Relaxed structures: P4/nmm WO3(001) on C2/c NdNbO4(010)

1 cell of WO3(001) on 1 of NdNbO4(010), with [010] along [001]; the film is strained by +4.8% and −4.7% in the plane and −0.6% along its normal. The learned potential PET-MAD placed the film on the substrate, for up to three pairs of terminations. DFT then relaxed up to 6 Å on each side of the interface, with the rest of the substrate held and the rest of the film rigid, and the same atoms of each slab alone.

The interface (8 Nb, 8 Nd, 68 O and 12 W atoms), relaxed in r2SCAN+rVV10:
96
Lattice="5.1568 0 0 0.4065 5.4473 0 0 0 60.48" pbc="T T F"
O 2.911 1.066 6.897
O 5.232 4.4 6.898
Nd 1.49 2.729 7.773
Nb 3.866 0.007 8.032
O 5.106 1.259 8.835
O 3.04 4.194 8.833
O 2.456 1.32 9.628
O 0.532 4.132 9.628
Nb 1.289 0.003 10.403
Nd 4.072 2.727 10.736
O 0.121 0.816 11.586
O 2.859 4.633 11.588
O 2.678 1.895 12.65
O 0.307 3.552 12.65
Nd 3.868 0 13.53
Nb 1.492 2.724 13.807
O 0.352 1.416 14.623
O 2.633 4.031 14.623
O 2.93 1.416 15.356
O 5.211 4.031 15.356
Nb 4.071 2.724 16.173
Nd 1.289 0 16.449
O 5.256 1.895 17.329
O 2.886 3.552 17.329
O 2.682 0.829 18.294
O 5.459 4.619 18.294
Nd 1.492 2.724 19.174
Nb 3.868 0 19.45
O 5.008 1.308 20.266
O 3.134 4.14 20.266
O 2.43 1.308 21
O 0.555 4.14 21
Nb 1.289 0 21.816
Nd 4.071 2.724 22.092
O 0.104 0.829 22.972
O 2.881 4.619 22.972
O 2.672 1.893 23.939
O 0.302 3.557 23.959
Nd 3.87 0.005 24.823
Nb 1.498 2.726 25.104
O 0.323 1.421 25.889
O 2.646 4.054 25.884
O 2.847 1.456 26.65
O 5.271 4.026 26.718
Nb 4.053 2.734 27.502
Nd 1.304 0.04 27.673
O 5.048 1.699 28.63
O 3.041 3.75 28.625
O 2.428 0.932 29.712
W 2.566 1.014 31.408
O 3.714 2.359 31.645
O 4.102 4.956 31.593
O 1.007 2.046 31.683
O 1.532 4.746 31.697
W 5.338 3.663 32.052
O 2.479 0.895 33.644
O 5.256 3.633 33.785
W 2.568 1.041 35.398
O 3.694 2.38 35.623
O 1.027 2.034 35.674
O 1.593 4.813 35.705
O 4.115 5.035 35.668
W 5.387 3.723 35.91
O 2.476 0.916 37.555
O 5.271 3.613 37.675
W 2.57 1.043 39.318
O 3.694 2.38 39.518
O 1.027 2.034 39.57
O 1.593 4.813 39.6
O 4.115 5.035 39.564
W 5.387 3.723 39.806
O 2.476 0.916 41.451
O 5.271 3.613 41.571
W 2.57 1.043 43.214
O 3.694 2.38 43.414
O 1.027 2.034 43.466
O 1.593 4.813 43.496
O 4.115 5.035 43.46
W 5.387 3.723 43.701
O 2.476 0.916 45.346
O 5.271 3.613 45.466
W 2.57 1.043 47.11
O 3.694 2.38 47.31
O 1.027 2.034 47.361
O 1.593 4.813 47.392
O 4.115 5.035 47.355
W 5.387 3.723 47.597
O 2.49 0.907 49.234
O 5.259 3.613 49.357
W 2.563 1.009 50.958
O 3.706 2.327 51.28
O 1.577 4.832 51.33
O 1.099 1.99 51.475
O 4.061 5.081 51.509
W 5.379 3.708 51.648
O 5.334 3.64 53.338

The strained slab of P4/nmm WO3(001) alone (36 O and 12 W atoms), relaxed in r2SCAN+rVV10:
48
Lattice="5.1568 0 0 0.4065 5.4473 0 0 0 38.4" pbc="T T F"
O 2.592 0.975 7.378
W 2.635 1.065 9.064
O 1.31 2.429 9.206
O 3.915 4.801 9.281
O 3.989 2.199 9.373
O 1.373 5.129 9.445
W 5.382 3.808 9.763
O 2.513 1.001 11.354
O 5.335 3.696 11.493
W 2.614 1.134 13.106
O 3.741 2.47 13.339
O 1.075 2.124 13.391
O 1.64 4.904 13.421
O 4.162 5.126 13.385
W 5.435 3.814 13.627
O 2.524 1.006 15.272
O 5.318 3.704 15.392
W 2.618 1.133 17.035
O 3.741 2.47 17.235
O 1.075 2.124 17.287
O 1.64 4.904 17.317
O 4.162 5.126 17.28
W 5.435 3.814 17.522
O 2.524 1.006 19.167
O 5.318 3.704 19.287
W 2.618 1.133 20.93
O 3.741 2.47 21.131
O 1.075 2.124 21.182
O 1.64 4.904 21.213
O 4.162 5.126 21.176
W 5.435 3.814 21.418
O 2.524 1.006 23.063
O 5.318 3.704 23.183
W 2.618 1.133 24.826
O 3.741 2.47 25.026
O 1.075 2.124 25.078
O 1.64 4.904 25.108
O 4.162 5.126 25.072
W 5.435 3.814 25.314
O 2.537 0.998 26.951
O 5.307 3.703 27.074
W 2.61 1.099 28.675
O 3.754 2.417 28.997
O 1.625 4.922 29.047
O 1.146 2.08 29.192
O 4.108 5.171 29.226
W 5.426 3.798 29.365
O 5.381 3.731 31.054
